Relaxed point defects in PdCuVO6 (P21/m)

Each is one defect in a periodic cell, named by the atoms that it adds and removes. Nearby atoms may have rearranged, and its site needn't be the most stable one. Unless it was free, the lattice is the bulk crystal's, which may come from another functional.

One O vacancy (Cu12O71Pd12V12, net moment 1.8 μB), relaxed in r2SCAN:
107
Lattice="7.7782 -6.1925 -5.9493 7.7782 6.1925 -5.9493 -12.9535 0 24.0143" pbc="T T T"
O 10.995 1.183 -7.888
O 11.063 -1.816 -7.517
O 8.966 1.715 -6.437
O 9.022 -1.441 -6.159
Cu 10.778 1.609 -6.141
Pd 7.801 0.151 -5.952
Pd 7.781 3.259 -5.899
Pd 7.754 -2.946 -5.826
Cu 10.82 -1.603 -5.751
Pd 7.755 -6.008 -5.745
O 8.296 0.306 -4.048
O 8.131 3.083 -3.962
O 7.976 -3.073 -3.838
V 9.06 1.724 -3.497
V 4.863 -1.843 -2.36
V 4.812 4.438 -2.404
O 5.984 -3.205 -2.012
O 3.186 1.12 -1.982
O 5.627 5.856 -1.878
O 5.561 -0.426 -1.769
O 5.662 3.082 -1.824
O 3.416 -2.143 -1.441
O 7.221 1.458 -0.357
Cu 3.035 1.58 -0.247
O 7.305 -1.608 -0.107
O 1.262 -1.387 -0.134
Pd 6.069 -3.186 0.045
O 1.251 1.714 0.079
Pd 6.043 3.013 0.118
O 4.805 -4.723 0.223
Pd 6.032 -0.083 0.164
Cu 3.066 -1.567 0.262
O 4.749 1.489 0.373
O 4.87 -1.65 0.64
O 4.848 4.57 0.563
O 2.789 -4.263 1.57
O 2.74 -1.014 1.932
O 2.716 4.5 1.959
O 6.477 0.188 2.058
O -0.082 0.542 2.255
V -0.086 1.902 3.225
V 3.063 -1.376 3.584
V 3.067 4.572 3.616
O 1.428 1.816 4.039
O 1.542 -4.501 4.116
O 3.83 -2.814 4.109
O 4.001 -0.086 4.136
O 3.916 3.203 4.169
O 1.572 -1.291 4.492
O 1.555 4.657 4.491
O -0.517 1.451 5.434
O -0.473 -1.633 5.815
Cu 1.297 1.545 5.839
Cu 1.261 -4.666 5.889
Pd -1.738 -0.099 5.985
Pd 4.337 -0.065 6.074
Cu 1.336 -1.512 6.267
O 3.093 1.492 6.288
Cu 1.338 4.603 6.266
O 3.147 -1.608 6.545
O 0.989 1.656 7.631
O 1.045 -4.571 7.664
O -1.313 0.191 7.903
O -1.415 2.928 7.921
O -1.341 -3.234 7.987
O 4.611 -0.026 8.009
O 1.146 -1.298 8.075
O 1.09 4.698 8.058
V -0.47 -4.591 8.528
V -0.507 1.583 8.48
V 1.458 -1.268 9.737
O -3.842 -0.231 10.034
O -0.164 1.857 10.132
O -0.129 -4.337 10.166
O 2.419 0.045 10.361
O -0.076 -1.08 10.557
O -2.282 1.48 11.464
O -2.228 -4.715 11.562
O -2.177 -1.606 11.774
O -2.192 4.582 11.782
Cu -0.482 1.536 11.868
Pd -3.423 -3.171 12.032
Pd -3.461 -0.075 11.972
Pd -3.463 3.041 11.964
O -4.709 1.487 12.215
Cu -0.39 -1.483 12.281
O -4.626 -1.628 12.497
O -0.756 1.172 13.61
O -2.978 -3.424 13.938
O -3.171 0.015 13.922
O -3.002 2.774 13.87
O -0.67 -1.94 14.003
V -2.272 1.35 14.465
V -6.363 -1.452 15.66
O -5.52 -0.04 16.129
O -5.612 3.473 16.204
O -5.532 -2.833 16.263
O -7.903 -1.297 16.478
Cu -8.2 1.533 17.859
Cu -8.181 -1.498 18.238
O -6.41 1.681 18.329
O -6.484 -4.481 18.367
O -6.375 -1.369 18.569
O -6.372 4.79 18.627
O -8.463 1.108 19.572
O -8.444 -1.852 20.015
V -10.007 1.314 20.389
